Relaxed crystal structures

CaPb2UO6 (P21/c), relaxed in r2SCAN+rVV10:
{"group": "P2_1/c", "cell": {"a": 5.863, "b": 6.109, "c": 10.336, "beta": 124}, "sites": [["Ca", "2a", 0, 0, 0], ["Pb", "4e", 0.2441, 0.0415, 0.7425], ["U", "2d", 0.5, 0, 0.5], ["O", "4e", 0.1632, 0.1729, 0.4643], ["O", "4e", 0.2769, 0.7167, 0.4488], ["O", "4e", 0.363, 0.0376, 0.2612]]}

UO3 (Cmcm), relaxed in r2SCAN+rVV10:
{"group": "Cmcm", "cell": {"a": 4.118, "b": 12.467, "c": 4.461}, "sites": [["U", "4c", 0, 0.1113, 0.25], ["O", "4c", 0, 0.2573, 0.25], ["O", "4c", 0, 0.9465, 0.25], ["O", "4c", 0, 0.6, 0.25]]}

U3O8 (P-62m), relaxed in r2SCAN+rVV10:
{"group": "P-62m", "cell": {"a": 6.785, "c": 4.128}, "sites": [["U", "3f", 0.3521, 0, 0], ["O", "2c", "1/3", "2/3", 0], ["O", "3f", 0.7462, 0, 0], ["O", "3g", 0.3603, 0, 0.5]]}

UO3 (Cmmm), relaxed in r2SCAN+rVV10:
{"group": "Cmmm", "cell": {"a": 12.46, "b": 5.969, "c": 4.136}, "sites": [["U", "4g", 0.1351, 0, 0], ["O", "4h", 0.1367, 0, 0.5], ["O", "4i", 0, 0.2052, 0], ["O", "4e", 0.25, 0.25, 0]]}

UO3 (Cmcm), relaxed in r2SCAN+rVV10:
{"group": "Cmcm", "cell": {"a": 5.997, "b": 12.538, "c": 8.387}, "sites": [["U", "4c", 0, 0.1352, 0.25], ["U", "4c", 0, 0.8649, 0.25], ["O", "8f", 0, 0.136, 0.0245], ["O", "8g", 0.2052, 0.9887, 0.25], ["O", "8g", 0.2633, 0.2542, 0.25]]}

UO3 (P2/m), relaxed in r2SCAN+rVV10:
{"group": "P2/m", "cell": {"a": 6.653, "b": 4.132, "c": 6.901, "beta": 97.91}, "sites": [["U", "1a", 0, 0, 0], ["U", "2m", 0.7254, 0, 0.4005], ["O", "1b", 0, 0.5, 0], ["O", "2n", 0.7336, 0.5, 0.4052], ["O", "2m", 0.0347, 0, 0.3282], ["O", "2m", 0.7293, 0, 0.0775], ["O", "2m", 0.427, 0, 0.3291]]}

UO3 (P-1), relaxed in r2SCAN+rVV10:
{"group": "P-1", "cell": {"a": 6.266, "b": 4.125, "c": 6.899, "alpha": 94.81, "beta": 105.1, "gamma": 100.84}, "sites": [["U", "1a", 0, 0, 0], ["U", "2i", 0.6975, -0.0286, 0.3599], ["O", "1c", 0, 0.5, 0], ["O", "2i", 0.6904, 0.4649, 0.338], ["O", "2i", 0.0229, 0.0955, 0.3375], ["O", "2i", 0.697, 0.8864, 0.0338], ["O", "2i", 0.376, 0.8562, 0.333]]}

U2O5 (Cmmm), relaxed in r2SCAN+rVV10:
{"group": "Cmmm", "cell": {"a": 4.295, "b": 14.068, "c": 4.14}, "sites": [["U", "4i", 0, 0.1483, 0], ["O", "2a", 0, 0, 0], ["O", "4i", 0, 0.3083, 0], ["O", "4j", 0, 0.1498, 0.5]]}

U2O5 (Pbam), relaxed in r2SCAN+rVV10:
{"group": "Pbam", "cell": {"a": 6.85, "b": 7.851, "c": 4.14}, "sites": [["U", "4g", 0.2251, 0.1206, 0], ["O", "4h", 0.2187, 0.1255, 0.5], ["O", "4g", 0.8944, 0.1399, 0], ["O", "2c", 0, 0.5, 0]]}

U5O13 (P2/m), relaxed in r2SCAN+rVV10:
{"group": "P2/m", "cell": {"a": 8.505, "b": 4.14, "c": 10.091, "beta": 103.4}, "sites": [["U", "1a", 0, 0, 0], ["U", "2m", 0.3304, 0, 0.359], ["U", "2m", 0.8405, 0, 0.3456], ["O", "1b", 0, 0.5, 0], ["O", "2n", 0.3322, 0.5, 0.3599], ["O", "2n", 0.8379, 0.5, 0.3481], ["O", "2m", 0.209, 0, 0.1499], ["O", "2m", 0.8558, 0, 0.144], ["O", "2m", 0.1049, 0, 0.4257], ["O", "2m", 0.5994, 0, 0.41]]}
